Relaxed point defects in GeO2 (I-43m)

Each is one defect in a periodic cell, named by the atoms that it adds and removes. Nearby atoms may have rearranged, and its site needn't be the most stable one. Unless it was free, the lattice is the bulk crystal's, which may come from another functional.

O in place of one Ge atom (Ge23O49, charge -3, atomic moments summing to 0.8 μB), loosely relaxed in r2SCAN:
72
Lattice="-8.9687 -8.9687 0 -8.9687 0 -8.9687 0 -8.9687 -8.9687" pbc="T T T"
O -7.595 -7.739 -14.264
O -10.253 -10.218 -13.879
Ge -8.78 -6.52 -13.776
Ge -11.217 -8.772 -13.505
Ge -6.692 -8.961 -13.389
O -10.244 -7.334 -13.182
Ge -8.991 -11.2 -13.113
O -7.686 -10.142 -12.553
O -8.131 -5.784 -12.281
O -5.642 -8.251 -12.164
O -12.199 -9.203 -12.14
O -9.512 -12.128 -11.736
Ge -8.923 -4.481 -11.401
Ge -4.462 -9.081 -11.126
Ge -13.388 -8.513 -10.969
Ge -8.949 -13.464 -10.601
O -13.805 -6.781 -10.38
O -5.246 -10.372 -10.257
O -10.171 -5.135 -10.336
O -7.778 -3.674 -10.317
O -14.225 -9.945 -10.202
O -10.505 -14.241 -10.143
O -3.855 -7.739 -10.136
O -12.338 -12.113 -9.771
O -6.051 -5.82 -9.723
O -12.088 -8.429 -9.567
O -7.768 -14.861 -9.517
O -8.639 -12.396 -9.179
Ge -4.652 -11.52 -8.974
Ge -13.502 -11.011 -9.023
Ge -4.744 -6.758 -8.975
Ge -11.102 -4.382 -9.016
Ge -6.819 -4.386 -9.008
Ge -11.485 -13.417 -8.927
Ge -12.906 -7.003 -8.88
O -5.673 -12.754 -8.464
O -5.831 -3.093 -8.376
O -7.844 -14.736 -8.214
O -11.926 -5.706 -8.197
O -3.659 -5.61 -8.225
O -3.91 -10.376 -7.769
O -5.398 -7.808 -7.724
O -10.123 -3.661 -7.713
O -13.954 -7.598 -7.551
O -7.684 -5.047 -7.609
Ge -8.833 -13.118 -7.483
O -10.632 -12.9 -7.482
O -12.796 -10.372 -7.526
Ge -4.558 -9.081 -6.809
Ge -13.399 -8.985 -6.621
Ge -8.967 -4.379 -6.593
O -8.221 -11.828 -6.372
O -9.041 -14.366 -6.077
O -3.192 -8.328 -5.969
O -5.813 -9.702 -5.747
O -5.71 -0.772 -5.657
O -12.186 -8.23 -5.576
O -9.655 -5.667 -5.599
O -8.313 -3.146 -5.514
O -10.224 -10.146 -5.274
O -7.742 -7.626 -5.046
Ge -8.9 -11.247 -4.852
Ge -6.723 -8.957 -4.431
Ge -11.121 -8.938 -4.367
Ge -8.925 -6.579 -4.249
O -7.734 -10.318 -3.901
O -10.195 -7.643 -3.605
O -0.627 -3.376 -3.636
O -5.752 -8.229 -3.222
O -3.093 -0.741 -3.085
O -8.284 -5.535 -2.997
O -3.084 -3.108 -0.759

Ge in place of one O atom (Ge25O47, charge +2), loosely relaxed in r2SCAN:
72
Lattice="-8.9687 -8.9687 0 -8.9687 0 -8.9687 0 -8.9687 -8.9687" pbc="T T T"
Ge -16.481 -16.462 -16.424
O -6.439 -8.607 -14.895
O -8.531 -6.414 -14.891
O -9.897 -9.882 -14.076
Ge -11.209 -8.862 -13.458
Ge -8.905 -11.206 -13.438
Ge -7.032 -8.749 -13.132
Ge -8.717 -7.025 -13.133
O -7.457 -10.409 -12.767
O -10.4 -7.406 -12.821
O -9.776 -12.128 -12.214
O -12.118 -9.729 -12.223
O -5.652 -8.209 -12.219
O -8.179 -5.653 -12.206
Ge -9.107 -13.407 -11.195
Ge -13.414 -9.102 -11.201
Ge -4.419 -8.991 -11.22
Ge -8.981 -4.42 -11.22
O -7.812 -12.644 -10.249
O -14.092 -10.343 -10.155
O -5.207 -10.21 -10.227
O -12.677 -7.84 -10.194
O -3.71 -7.712 -10.241
O -10.208 -5.21 -10.238
O -7.725 -3.698 -10.221
O -10.286 -14.103 -10.091
O -5.803 -5.792 -9.755
Ge -6.647 -13.402 -9.203
O -11.985 -11.998 -9.181
Ge -13.419 -6.643 -9.172
Ge -4.436 -11.189 -8.986
Ge -4.553 -6.78 -9
Ge -6.779 -4.538 -8.988
Ge -11.184 -4.442 -8.992
Ge -13.506 -11.227 -8.753
Ge -11.227 -13.517 -8.726
O -5.707 -12.231 -8.32
O -12.226 -5.707 -8.314
O -3.354 -5.79 -8.173
O -5.783 -3.335 -8.171
O -7.511 -14.304 -7.874
O -5.289 -7.805 -7.773
O -14.328 -7.464 -7.817
O -3.739 -10.278 -7.661
O -7.791 -5.273 -7.75
O -10.272 -3.736 -7.673
O -13.19 -10.172 -7.361
O -10.219 -13.226 -7.292
Ge -4.518 -8.994 -6.732
Ge -9 -4.51 -6.726
Ge -8.684 -13.694 -6.641
Ge -13.715 -8.692 -6.631
O -3.23 -8.238 -5.792
O -8.266 -3.219 -5.773
O -8.143 -12.367 -5.655
O -5.748 -9.722 -5.707
O -9.734 -5.746 -5.714
O -12.402 -8.16 -5.623
O -10.284 -10.283 -5.352
O -7.647 -7.638 -5.144
Ge -9.02 -11.246 -4.562
Ge -11.254 -9.029 -4.554
Ge -6.743 -8.982 -4.46
Ge -8.998 -6.74 -4.463
O -7.797 -10.238 -3.813
O -10.253 -7.793 -3.815
O -0.798 -3.24 -3.292
O -3.228 -0.816 -3.273
O -5.757 -8.363 -3.131
O -8.384 -5.755 -3.132
O -5.722 -5.723 -1.007
O -3.194 -3.197 -0.789

Ge in place of one O atom (Ge25O47, charge +4), loosely relaxed in r2SCAN:
72
Lattice="-8.9687 -8.9687 0 -8.9687 0 -8.9687 0 -8.9687 -8.9687" pbc="T T T"
Ge -13.966 -13.92 -15.873
O -10.22 -10.22 -14.275
Ge -9.104 -11.328 -13.502
Ge -11.326 -9.104 -13.502
Ge -6.48 -9.461 -13.241
Ge -9.455 -6.479 -13.24
O -7.84 -10.317 -12.688
O -10.314 -7.839 -12.692
O -9.885 -12.207 -12.205
O -12.204 -9.881 -12.203
O -5.778 -8.341 -12.141
O -8.346 -5.77 -12.135
Ge -9.171 -13.493 -11.237
Ge -13.489 -9.169 -11.233
Ge -4.417 -8.93 -11.097
Ge -8.944 -4.415 -11.088
O -10.361 -14.245 -10.202
O -7.9 -12.707 -10.226
O -14.237 -10.368 -10.206
O -5.23 -10.198 -10.157
O -12.715 -7.893 -10.222
O -3.715 -7.639 -10.18
O -10.214 -5.231 -10.153
O -7.656 -3.71 -10.168
O -5.69 -5.685 -9.634
O -12.116 -12.121 -9.45
Ge -6.77 -13.536 -9.229
Ge -13.549 -6.77 -9.219
Ge -4.383 -11.181 -8.986
Ge -11.195 -4.386 -8.979
Ge -11.216 -13.501 -8.854
Ge -13.497 -11.22 -8.855
Ge -4.48 -6.707 -8.869
Ge -6.712 -4.477 -8.867
O -5.514 -12.5 -8.403
O -12.525 -5.503 -8.394
O -3.229 -5.761 -8.065
O -5.762 -3.227 -8.067
O -10.01 -12.875 -7.714
O -12.872 -10.016 -7.712
O -5.279 -7.796 -7.743
O -7.797 -5.282 -7.741
O -7.281 -14.114 -7.587
O -14.132 -7.298 -7.59
O -3.849 -10.377 -7.538
O -10.382 -3.852 -7.536
Ge -8.766 -13.54 -6.717
Ge -4.607 -9.014 -6.682
Ge -13.543 -8.77 -6.719
Ge -9.018 -4.61 -6.683
O -0.393 -6.089 -5.941
O -6.085 -0.412 -5.94
O -5.838 -9.79 -5.7
O -3.331 -8.26 -5.712
O -9.786 -5.844 -5.701
O -8.265 -3.331 -5.716
O -8.191 -12.349 -5.583
O -12.349 -8.191 -5.589
O -10.341 -10.342 -5.222
O -7.736 -7.742 -5.166
Ge -9.04 -11.258 -4.457
Ge -11.26 -9.039 -4.463
Ge -6.802 -9.03 -4.431
Ge -9.024 -6.807 -4.432
O -7.812 -10.273 -3.691
O -10.274 -7.813 -3.696
O -5.751 -8.338 -3.193
O -8.337 -5.753 -3.194
O -0.807 -3.348 -3.237
O -3.353 -0.801 -3.243
O -5.907 -5.901 -1.016
O -3.049 -3.048 -0.791

Ge in place of one O atom (Ge25O47, charge +3, atomic moments summing to 0.7 μB), loosely relaxed in r2SCAN:
72
Lattice="-8.9687 -8.9687 0 -8.9687 0 -8.9687 0 -8.9687 -8.9687" pbc="T T T"
O -6.491 -9.17 -14.814
O -10.248 -10.761 -14.255
Ge -10.817 -9.285 -13.547
Ge -8.98 -11.707 -13.45
O -9.131 -8.332 -13.38
Ge -7.275 -9.107 -13.252
Ge -9.634 -6.522 -13.255
O -7.81 -10.646 -12.642
O -8.404 -5.742 -12.258
O -9.837 -12.601 -12.21
O -6.244 -8.301 -12.076
O -11.559 -9.425 -11.965
Ge -4.778 -8.926 -11.252
Ge -13.115 -8.953 -11.222
Ge -9.007 -4.44 -11.18
Ge -9.09 -13.762 -11.128
O -13.946 -10.217 -10.329
O -3.925 -7.753 -10.256
O -7.672 -3.752 -10.305
O -5.336 -10.223 -10.18
O -12.624 -7.615 -10.195
O -10.279 -5.208 -10.241
O -10.327 -14.385 -10.058
O -7.917 -12.853 -10.127
O -5.707 -5.76 -9.71
O -12.184 -12.136 -9.508
Ge -6.684 -13.401 -9.047
Ge -4.369 -11.102 -9.027
Ge -13.464 -6.692 -8.968
Ge -6.741 -4.523 -9.01
Ge -11.287 -13.498 -8.878
Ge -13.526 -11.166 -8.893
Ge -4.511 -6.766 -8.913
Ge -11.215 -4.486 -8.928
O -5.864 -3.196 -8.274
O -5.721 -12.072 -8.244
O -12.302 -5.642 -8.166
O -3.281 -5.783 -8.116
O -7.743 -5.419 -7.877
O -14.384 -7.563 -7.759
O -10.185 -12.737 -7.701
O -3.628 -10.286 -7.662
O -5.111 -7.76 -7.567
O -10.183 -3.871 -7.647
O -13.126 -10.173 -7.491
O -7.324 -13.748 -7.376
Ge -8.944 -4.781 -6.771
Ge -8.974 -13.436 -6.697
Ge -4.304 -9.012 -6.651
Ge -13.887 -8.831 -6.641
Ge -6.172 -12.302 -6.229
O -0.467 -5.976 -5.964
O -5.632 -9.876 -5.762
O -9.683 -6.052 -5.804
O -8.248 -12.084 -5.723
O -8.117 -3.667 -5.678
O -2.956 -8.416 -5.646
O -12.569 -8.203 -5.646
O -10.359 -10.216 -5.186
O -7.668 -7.893 -5.138
Ge -11.465 -8.98 -4.51
Ge -9.002 -6.949 -4.451
Ge -9.049 -11.073 -4.401
Ge -6.578 -9.065 -4.437
O -10.359 -7.838 -3.754
O -7.586 -10.345 -3.733
O -5.34 -8.361 -3.42
O -0.786 -3.238 -3.273
O -3.576 -0.732 -3.312
O -8.296 -6.051 -3.095
O -5.711 -5.662 -0.805
O -3.191 -3.21 -0.751

Ge in place of one O atom (Ge25O47, charge +1, atomic moments summing to 0.7 μB), loosely relaxed in r2SCAN:
72
Lattice="-8.9687 -8.9687 0 -8.9687 0 -8.9687 0 -8.9687 -8.9687" pbc="T T T"
Ge -16.52 -16.512 -16.415
O -6.467 -8.625 -14.905
O -8.569 -6.448 -14.899
O -9.908 -9.899 -14.057
Ge -8.9 -11.215 -13.421
Ge -11.215 -8.87 -13.433
Ge -7.04 -8.772 -13.123
Ge -8.745 -7.033 -13.118
O -10.438 -7.418 -12.762
O -7.454 -10.448 -12.726
O -9.792 -12.155 -12.222
O -12.15 -9.758 -12.229
O -5.646 -8.217 -12.216
O -8.194 -5.642 -12.203
Ge -9.104 -13.418 -11.193
Ge -13.424 -9.097 -11.196
Ge -4.406 -8.989 -11.226
Ge -8.982 -4.403 -11.223
O -7.82 -12.642 -10.241
O -14.123 -10.329 -10.153
O -5.202 -10.203 -10.225
O -12.669 -7.83 -10.208
O -3.698 -7.716 -10.227
O -10.206 -5.199 -10.232
O -7.728 -3.684 -10.209
O -10.291 -14.131 -10.107
O -5.808 -5.799 -9.751
O -12 -12.012 -9.25
Ge -6.652 -13.412 -9.196
Ge -13.428 -6.643 -9.175
Ge -4.44 -11.19 -8.985
Ge -4.547 -6.776 -8.996
Ge -6.775 -4.533 -8.987
Ge -11.189 -4.438 -8.988
Ge -13.498 -11.219 -8.762
Ge -11.221 -13.509 -8.742
O -5.708 -12.232 -8.318
O -12.234 -5.699 -8.313
O -3.355 -5.776 -8.17
O -5.767 -3.341 -8.169
O -7.508 -14.33 -7.883
O -5.285 -7.8 -7.763
O -14.349 -7.47 -7.842
O -3.741 -10.279 -7.658
O -7.79 -5.273 -7.748
O -10.274 -3.734 -7.666
O -13.142 -10.17 -7.378
O -10.206 -13.173 -7.326
Ge -4.513 -8.995 -6.725
Ge -8.999 -4.508 -6.722
Ge -8.69 -13.704 -6.639
Ge -13.716 -8.696 -6.634
O -3.223 -8.246 -5.784
O -8.264 -3.218 -5.77
O -8.125 -12.362 -5.66
O -5.749 -9.724 -5.706
O -9.733 -5.748 -5.711
O -12.383 -8.133 -5.637
O -10.26 -10.259 -5.369
O -7.642 -7.635 -5.156
Ge -9.009 -11.241 -4.573
Ge -11.246 -9.014 -4.568
Ge -6.743 -8.979 -4.456
Ge -8.989 -6.739 -4.458
O -7.792 -10.228 -3.796
O -10.235 -7.791 -3.797
O -0.801 -3.214 -3.286
O -3.205 -0.812 -3.273
O -5.751 -8.337 -3.141
O -8.352 -5.746 -3.142
O -5.688 -5.683 -1.041
O -3.18 -3.178 -0.786

Ge in place of one O atom (Ge25O47, charge -1, atomic moments summing to 0.5 μB), loosely relaxed in r2SCAN:
72
Lattice="-8.9687 -8.9687 0 -8.9687 0 -8.9687 0 -8.9687 -8.9687" pbc="T T T"
Ge -7.941 -7.944 -15.389
O -10.191 -10.189 -14.07
Ge -6.672 -9.046 -13.637
Ge -9.034 -6.671 -13.633
Ge -8.896 -11.184 -13.4
Ge -11.18 -8.889 -13.4
O -7.527 -10.356 -12.698
O -10.347 -7.525 -12.697
O -5.761 -8.263 -12.273
O -8.257 -5.755 -12.269
O -9.672 -12.203 -12.176
O -12.202 -9.666 -12.18
Ge -8.934 -13.455 -11.192
Ge -4.552 -8.977 -11.24
Ge -13.456 -8.931 -11.194
Ge -8.978 -4.547 -11.24
O -10.208 -14.21 -10.234
O -7.689 -12.735 -10.177
O -14.208 -10.214 -10.245
O -5.256 -10.243 -10.222
O -12.74 -7.69 -10.171
O -3.797 -7.731 -10.226
O -10.249 -5.256 -10.229
O -7.744 -3.788 -10.216
O -12.267 -12.269 -9.806
O -5.751 -5.744 -9.668
Ge -11.225 -13.449 -9.011
Ge -13.449 -11.223 -9.015
Ge -4.514 -11.231 -8.975
Ge -4.486 -6.739 -8.955
Ge -11.233 -4.514 -8.978
Ge -6.744 -4.479 -8.952
Ge -6.781 -13.47 -8.858
Ge -13.473 -6.78 -8.854
O -5.753 -12.21 -8.181
O -3.203 -5.756 -8.242
O -12.215 -5.748 -8.179
O -5.758 -3.195 -8.244
O -10.271 -12.584 -7.809
O -12.587 -10.259 -7.82
O -3.759 -10.259 -7.713
O -5.213 -7.717 -7.681
O -7.718 -5.213 -7.679
O -10.259 -3.76 -7.717
O -7.848 -14.118 -7.613
O -14.12 -7.841 -7.602
Ge -9.112 -13.286 -6.67
Ge -13.289 -9.113 -6.668
Ge -4.461 -8.988 -6.714
Ge -8.993 -4.465 -6.715
O -8.239 -12.025 -5.79
O -12.033 -8.238 -5.785
O -3.191 -8.25 -5.761
O -8.259 -3.195 -5.761
O -5.724 -9.705 -5.712
O -9.71 -5.729 -5.716
O -0.99 -5.344 -5.54
O -5.341 -1.002 -5.541
O -7.71 -7.708 -5.22
O -10.184 -10.181 -5.137
Ge -6.706 -8.945 -4.463
Ge -8.95 -6.706 -4.464
Ge -8.932 -11.175 -4.411
Ge -11.18 -8.932 -4.408
O -7.663 -10.194 -3.674
O -10.202 -7.658 -3.674
O -5.733 -8.168 -3.215
O -8.174 -5.732 -3.216
O -0.705 -3.18 -3.153
O -3.184 -0.706 -3.151
O -3.279 -3.277 -0.748
O -5.845 -5.844 -0.549
